Relaxed surfaces of MgHg3Se4 (P-43m)

Miller indices refer to the conventional cell with roughly a = 6.2 Å. A slab's termination, or an adsorbate's site, needn't be the most stable one. Unless it was free, the lattice is the bulk crystal's, which may come from another functional.

A (100) slab with H added as an adsorbate (1 H, 6 Hg, 2 Mg and 8 Se atoms, net moment 0.3 μB), relaxed in RPBE with the first 11 atoms held:
17
Lattice="6.2795 0 0 0 6.2795 0 0 0 26.879" pbc="T T F"
Hg 3.14 0 7.213
Se 4.947 1.687 7.447
Se 1.332 4.592 7.447
Hg 3.14 3.14 9.012
Mg 0 0 9.052
Se 1.547 1.516 10.578
Se 4.733 4.763 10.578
Hg 3.14 0 12.225
Hg 0 3.14 12.154
Se 4.763 1.547 13.801
Se 1.516 4.733 13.801
Mg 6.278 0 15.318
Hg 3.134 3.136 15.339
Se 1.846 1.203 16.85
Se 4.437 5.063 16.847
H 3.158 6.266 16.874
Hg 0.012 3.135 17.846

A (100) slab with H added as an adsorbate (1 H, 6 Hg, 2 Mg and 8 Se atoms), relaxed in RPBE with the first 11 atoms held:
17
Lattice="6.2795 0 0 0 6.2795 0 0 0 26.879" pbc="T T F"
Hg 3.14 0 7.213
Se 4.947 1.687 7.447
Se 1.332 4.592 7.447
Hg 3.14 3.14 9.012
Mg 0 0 9.052
Se 1.547 1.516 10.578
Se 4.733 4.763 10.578
Hg 3.14 0 12.225
Hg 0 3.14 12.154
Se 4.763 1.547 13.801
Se 1.516 4.733 13.801
Hg 3.649 3.629 15.051
Mg 6.27 6.217 15.452
H 2.627 1.491 16.242
Se 4.501 5.06 17.069
Se 1.827 0.761 17.255
Hg 0.177 3.096 17.48

A (100) slab (6 Hg, 2 Mg and 8 Se atoms), relaxed in RPBE with the first 11 atoms held:
16
Lattice="6.2795 0 0 0 6.2795 0 0 0 26.879" pbc="T T F"
Hg 3.14 0 7.213
Se 4.947 1.687 7.447
Se 1.332 4.592 7.447
Hg 3.14 3.14 9.012
Mg 0 0 9.052
Se 1.547 1.516 10.578
Se 4.733 4.763 10.578
Hg 3.14 0 12.225
Hg 0 3.14 12.154
Se 4.763 1.547 13.801
Se 1.516 4.733 13.801
Mg 0.004 0.005 15.332
Hg 3.141 3.138 15.349
Se 1.691 1.338 16.927
Se 4.59 4.949 16.927
Hg 0.005 3.147 17.15

A (100) slab (9 Hg, 3 Mg and 12 Se atoms), relaxed in r2SCAN+rVV10:
24
Lattice="6.0891 0 0 0 6.0891 0 0 0 32.5873" pbc="T T F"
Hg 3.045 0 8.513
Se 4.829 1.679 8.664
Se 1.261 4.41 8.664
Mg 0 0 10.229
Hg 3.045 3.045 10.19
Se 1.58 1.398 11.717
Se 4.509 4.691 11.717
Hg 0 3.045 12.986
Hg 3.045 0 13.536
Se 4.696 1.573 14.808
Se 1.393 4.517 14.808
Mg 0 0 16.294
Hg 3.045 3.045 16.294
Se 1.573 1.393 17.78
Se 4.517 4.696 17.78
Hg 0 3.045 19.051
Hg 3.045 0 19.601
Se 4.691 1.58 20.87
Se 1.398 4.509 20.87
Mg 0 0 22.359
Hg 3.045 3.045 22.397
Se 1.679 1.261 23.924
Se 4.41 4.829 23.924
Hg 0 3.045 24.074

A (100) slab (9 Hg, 3 Mg and 12 Se atoms), relaxed in r2SCAN+rVV10 with the first 12 atoms held:
24
Lattice="6.0891 0 0 0 6.0891 0 0 0 31.0266" pbc="T T F"
Hg 3.045 0 11.688
Hg 0 3.045 11.688
Se 4.605 1.484 13.249
Se 1.484 4.605 13.249
Mg 0 0 14.733
Hg 3.045 3.045 14.733
Se 1.484 1.484 16.217
Se 4.605 4.605 16.217
Hg 3.045 0 17.777
Hg 0 3.045 17.777
Se 4.605 1.484 19.338
Se 1.484 4.605 19.338
Se 4.668 1.421 7.259
Se 1.421 4.668 7.259
Hg 3.045 3.045 8.263
Mg 0 0 8.84
Se 1.561 1.561 10.184
Se 4.528 4.528 10.184
Mg 0 0 20.819
Hg 3.045 3.045 20.795
Se 1.483 1.483 22.34
Se 4.606 4.606 22.34
Hg 3.045 0 23.954
Hg 0 3.045 23.954

A (210) slab (12 Hg, 4 Mg and 16 Se atoms), relaxed in r2SCAN+rVV10 with the first 14 atoms held:
32
Lattice="6.0891 0 0 0 13.6157 0 0 0 26.5741" pbc="T T F"
Hg 3.045 4.085 11.245
Mg 0 10.893 11.245
Se 4.605 12.883 11.908
Se 1.484 6.11 11.977
Hg 0 1.362 12.606
Hg 3.045 8.169 12.606
Se 1.484 10.229 13.235
Se 4.605 3.456 13.304
Mg 0 5.446 13.968
Hg 3.045 12.254 13.968
Se 4.605 7.437 14.631
Se 1.484 0.664 14.7
Hg 3.045 2.723 15.329
Hg 0 9.531 15.329
Se 4.328 0.946 7.78
Hg 6.008 12.873 8.37
Se 4.347 4.909 9.069
Mg 5.529 2.73 9.163
Se 1.591 11.277 9.194
Hg 2.96 13.433 9.883
Hg 5.549 6.794 10.407
Se 1.476 2.021 10.495
Se 4.409 9.083 10.496
Se 1.289 4.604 16.041
Se 4.599 11.665 16.05
Hg 2.531 6.834 16.125
Mg 6.034 0.125 16.702
Se 4.79 2.28 17.376
Hg 2.523 10.877 17.412
Se 1.288 8.672 17.514
Hg 3.027 0.796 18.2
Se 1.251 12.812 18.758
